Relaxed structures from a DFT study of CH3C(C)CH adsorbed on Ru(10-11)

They can include metastable forms and reference structures, such as a clean host or a free molecule. Learned potentials proposed many of the starting structures, and made any amorphous part.

A slab (C4H4Ru56), relaxed in rev-vdW-DF2 with the first 28 atoms held:
64
Lattice="9.7555 0 0 -4.8777 9.4871 0 0 0 22.5" pbc="T T F"
Ru 3.493 0 6
Ru 8.371 1.355 6
Ru 3.493 2.711 6
Ru -1.385 4.066 6
Ru 3.493 5.421 6
Ru -1.385 6.777 6
Ru 3.493 8.132 6
Ru 0.866 0 6.343
Ru 5.743 1.355 6.343
Ru 0.866 2.711 6.343
Ru 5.744 4.066 6.343
Ru 0.866 5.421 6.343
Ru 5.744 6.777 6.343
Ru 0.866 8.132 6.343
Ru 7.241 0 8.058
Ru 2.363 1.355 8.058
Ru 7.241 2.711 8.058
Ru 2.363 4.066 8.058
Ru -2.515 5.421 8.058
Ru 2.363 6.777 8.058
Ru -2.515 8.132 8.058
Ru 4.614 0 8.401
Ru -0.264 1.355 8.401
Ru 4.614 2.711 8.401
Ru -0.264 4.066 8.401
Ru 4.614 5.421 8.401
Ru -0.264 6.777 8.401
Ru 4.614 8.132 8.401
Ru 1.243 2.707 10.116
Ru 6.094 4.077 10.14
Ru 6.094 6.773 10.143
Ru 1.207 0.003 10.15
Ru 6.095 1.367 10.156
Ru 1.246 5.418 10.162
Ru 1.224 8.147 10.153
Ru 8.341 0.001 10.498
Ru 3.471 1.35 10.492
Ru 8.345 2.72 10.48
Ru 3.486 4.044 10.455
Ru -1.402 5.435 10.459
Ru 3.458 6.785 10.488
Ru -1.406 8.131 10.485
Ru 4.991 0.035 12.142
Ru 0.123 1.355 12.133
Ru 5.017 2.743 12.149
Ru 4.973 5.41 12.139
Ru 5.012 8.127 12.146
Ru 0.112 4.037 12.163
Ru 0.126 6.827 12.201
Ru 2.329 0.007 12.421
Ru 7.211 1.372 12.425
Ru 2.32 2.719 12.418
Ru -2.555 6.791 12.444
Ru 2.371 8.202 12.447
Ru 7.246 4.074 12.511
Ru 2.344 5.419 12.522
C -1.019 5.347 13.301
C 1.171 6.196 14.023
C -0.236 6.045 14.3
H 1.719 6.803 14.769
H -1.94 6.879 15.344
C -0.869 6.686 15.508
H -0.373 7.632 15.77
H -0.779 5.999 16.366

A slab (C4H4Ru56), relaxed in rev-vdW-DF2 with the first 28 atoms held:
64
Lattice="9.7555 0 0 -4.8777 9.4871 0 0 0 22.5" pbc="T T F"
Ru 3.493 0 6
Ru 8.371 1.355 6
Ru 3.493 2.711 6
Ru -1.385 4.066 6
Ru 3.493 5.421 6
Ru -1.385 6.777 6
Ru 3.493 8.132 6
Ru 0.866 0 6.343
Ru 5.743 1.355 6.343
Ru 0.866 2.711 6.343
Ru 5.744 4.066 6.343
Ru 0.866 5.421 6.343
Ru 5.744 6.777 6.343
Ru 0.866 8.132 6.343
Ru 7.241 0 8.058
Ru 2.363 1.355 8.058
Ru 7.241 2.711 8.058
Ru 2.363 4.066 8.058
Ru -2.515 5.421 8.058
Ru 2.363 6.777 8.058
Ru -2.515 8.132 8.058
Ru 4.614 0 8.401
Ru -0.264 1.355 8.401
Ru 4.614 2.711 8.401
Ru -0.264 4.066 8.401
Ru 4.614 5.421 8.401
Ru -0.264 6.777 8.401
Ru 4.614 8.132 8.401
Ru 1.223 2.716 10.135
Ru 6.104 6.785 10.135
Ru 1.237 0.005 10.159
Ru 6.111 1.375 10.162
Ru 6.091 4.072 10.154
Ru 1.215 5.428 10.157
Ru 1.234 8.123 10.16
Ru 8.354 0.003 10.449
Ru 3.495 1.36 10.479
Ru -1.392 2.721 10.484
Ru 3.467 4.083 10.484
Ru -1.413 5.416 10.486
Ru 3.488 6.773 10.484
Ru -1.383 8.139 10.481
Ru 4.96 2.749 12.149
Ru 0.126 4.071 12.143
Ru 5.006 5.431 12.147
Ru 0.086 6.747 12.145
Ru 5.048 0.005 12.166
Ru 0.156 1.338 12.192
Ru 5.031 8.16 12.192
Ru 2.397 0.008 12.429
Ru 2.325 2.717 12.424
Ru 7.207 4.088 12.421
Ru 2.333 5.409 12.428
Ru -2.548 6.786 12.424
Ru 7.244 1.442 12.489
Ru 2.362 8.056 12.49
C 8.595 0.003 13.219
C 6.252 0.008 13.917
C 7.646 0.008 14.318
H 5.541 0.01 14.755
C 8.078 0.013 15.758
H 8.731 0.879 15.943
H 3.791 8.595 15.966
H 7.22 0.052 16.441

A slab (C4H4Ru56), relaxed in rev-vdW-DF2 with the first 28 atoms held:
64
Lattice="9.7555 0 0 -4.8777 9.4871 0 0 0 22.5" pbc="T T F"
Ru 3.493 0 6
Ru 8.371 1.355 6
Ru 3.493 2.711 6
Ru -1.385 4.066 6
Ru 3.493 5.421 6
Ru -1.385 6.777 6
Ru 3.493 8.132 6
Ru 0.866 0 6.343
Ru 5.743 1.355 6.343
Ru 0.866 2.711 6.343
Ru 5.744 4.066 6.343
Ru 0.866 5.421 6.343
Ru 5.744 6.777 6.343
Ru 0.866 8.132 6.343
Ru 7.241 0 8.058
Ru 2.363 1.355 8.058
Ru 7.241 2.711 8.058
Ru 2.363 4.066 8.058
Ru -2.515 5.421 8.058
Ru 2.363 6.777 8.058
Ru -2.515 8.132 8.058
Ru 4.614 0 8.401
Ru -0.264 1.355 8.401
Ru 4.614 2.711 8.401
Ru -0.264 4.066 8.401
Ru 4.614 5.421 8.401
Ru -0.264 6.777 8.401
Ru 4.614 8.132 8.401
Ru 1.236 0.005 10.134
Ru 6.096 1.366 10.131
Ru 6.094 4.067 10.14
Ru 1.227 5.438 10.141
Ru 1.247 2.707 10.156
Ru 6.08 6.779 10.156
Ru 1.211 8.143 10.152
Ru 8.35 0.014 10.483
Ru 3.482 1.337 10.454
Ru -1.396 2.726 10.456
Ru 3.467 4.07 10.49
Ru -1.411 5.427 10.481
Ru 3.47 6.786 10.503
Ru -1.411 8.131 10.498
Ru 4.993 0.019 12.148
Ru 4.986 2.704 12.134
Ru 0.119 6.803 12.147
Ru 5.012 8.134 12.148
Ru 0.128 1.364 12.186
Ru 0.162 4.098 12.153
Ru 5.008 5.406 12.152
Ru 2.352 5.49 12.435
Ru -2.546 6.766 12.422
Ru 2.333 8.156 12.422
Ru -2.526 9.47 12.436
Ru 7.208 1.333 12.47
Ru 2.385 2.728 12.516
Ru 7.244 4.078 12.475
C -1.149 2.667 13.285
C 1.026 3.397 13.939
C -0.057 2.43 14.202
H 1.465 3.952 14.787
H 8.841 0.834 15.369
C -0.139 1.608 15.457
H 0.826 1.127 15.677
H -0.396 2.263 16.308

A slab (C4H4Ru56), relaxed in rev-vdW-DF2 with the first 28 atoms held:
64
Lattice="9.7555 0 0 -4.8777 9.4871 0 0 0 22.5" pbc="T T F"
Ru 3.493 0 6
Ru 8.371 1.355 6
Ru 3.493 2.711 6
Ru -1.385 4.066 6
Ru 3.493 5.421 6
Ru -1.385 6.777 6
Ru 3.493 8.132 6
Ru 0.866 0 6.343
Ru 5.743 1.355 6.343
Ru 0.866 2.711 6.343
Ru 5.744 4.066 6.343
Ru 0.866 5.421 6.343
Ru 5.744 6.777 6.343
Ru 0.866 8.132 6.343
Ru 7.241 0 8.058
Ru 2.363 1.355 8.058
Ru 7.241 2.711 8.058
Ru 2.363 4.066 8.058
Ru -2.515 5.421 8.058
Ru 2.363 6.777 8.058
Ru -2.515 8.132 8.058
Ru 4.614 0 8.401
Ru -0.264 1.355 8.401
Ru 4.614 2.711 8.401
Ru -0.264 4.066 8.401
Ru 4.614 5.421 8.401
Ru -0.264 6.777 8.401
Ru 4.614 8.132 8.401
Ru 1.23 2.722 10.148
Ru 6.095 4.065 10.146
Ru 6.128 6.773 10.117
Ru 1.239 0.005 10.154
Ru 6.105 1.35 10.157
Ru 1.216 5.433 10.155
Ru 1.224 8.148 10.155
Ru 8.344 0.003 10.491
Ru 3.466 1.359 10.489
Ru 8.342 2.719 10.469
Ru 3.474 4.072 10.493
Ru -1.394 5.42 10.493
Ru 3.466 6.786 10.483
Ru -1.406 8.132 10.475
Ru 5.025 2.699 12.148
Ru 0.137 4.083 12.14
Ru 5.017 5.425 12.127
Ru 0.158 6.805 12.141
Ru 5.03 8.062 12.14
Ru 0.098 9.484 12.125
Ru 0.123 1.42 12.157
Ru 2.373 2.773 12.433
Ru 7.218 4.069 12.422
Ru 2.348 5.436 12.431
Ru -2.504 6.723 12.423
Ru 2.357 0.007 12.526
Ru 7.233 1.404 12.515
Ru 2.396 8.115 12.543
C -4.326 9.441 13.522
C 7.882 0.019 13.972
C 9.235 0.479 14.296
H 7.166 0.059 14.815
H 0.7 1.775 15.522
C -0.279 1.278 15.554
H 8.694 2.035 15.702
H -0.291 0.597 16.422

A slab (C4H4Ru56), relaxed in rev-vdW-DF2 with the first 28 atoms held:
64
Lattice="9.7555 0 0 -4.8777 9.4871 0 0 0 22.5" pbc="T T F"
Ru 3.493 0 6
Ru 8.371 1.355 6
Ru 3.493 2.711 6
Ru -1.385 4.066 6
Ru 3.493 5.421 6
Ru -1.385 6.777 6
Ru 3.493 8.132 6
Ru 0.866 0 6.343
Ru 5.743 1.355 6.343
Ru 0.866 2.711 6.343
Ru 5.744 4.066 6.343
Ru 0.866 5.421 6.343
Ru 5.744 6.777 6.343
Ru 0.866 8.132 6.343
Ru 7.241 0 8.058
Ru 2.363 1.355 8.058
Ru 7.241 2.711 8.058
Ru 2.363 4.066 8.058
Ru -2.515 5.421 8.058
Ru 2.363 6.777 8.058
Ru -2.515 8.132 8.058
Ru 4.614 0 8.401
Ru -0.264 1.355 8.401
Ru 4.614 2.711 8.401
Ru -0.264 4.066 8.401
Ru 4.614 5.421 8.401
Ru -0.264 6.777 8.401
Ru 4.614 8.132 8.401
Ru 1.226 0.006 10.136
Ru 6.092 1.363 10.138
Ru 1.238 2.71 10.14
Ru 6.101 4.067 10.135
Ru 1.217 5.422 10.153
Ru 6.088 6.778 10.154
Ru 1.211 8.141 10.165
Ru 8.347 0.016 10.493
Ru 3.47 1.355 10.484
Ru 8.352 2.721 10.46
Ru 3.466 4.077 10.473
Ru -1.41 5.435 10.476
Ru 3.465 6.791 10.484
Ru -1.414 8.127 10.492
Ru 5.009 0.018 12.146
Ru 5.004 2.718 12.13
Ru 4.975 5.417 12.137
Ru 0.146 6.811 12.15
Ru 5.014 8.133 12.139
Ru 0.133 1.359 12.192
Ru 0.132 4.087 12.248
Ru 2.328 0.015 12.425
Ru 2.385 2.723 12.436
Ru 2.376 5.443 12.442
Ru -2.552 6.787 12.442
Ru 2.349 8.141 12.43
Ru 7.228 1.323 12.486
Ru 7.216 4.075 12.474
C -1.134 2.666 13.291
C -1.115 5.004 13.735
C -0.775 3.69 14.261
H -0.992 5.865 14.415
H 0.448 2.535 15.591
C -0.197 3.425 15.618
H 0.382 4.287 15.978
H -1.012 3.23 16.335
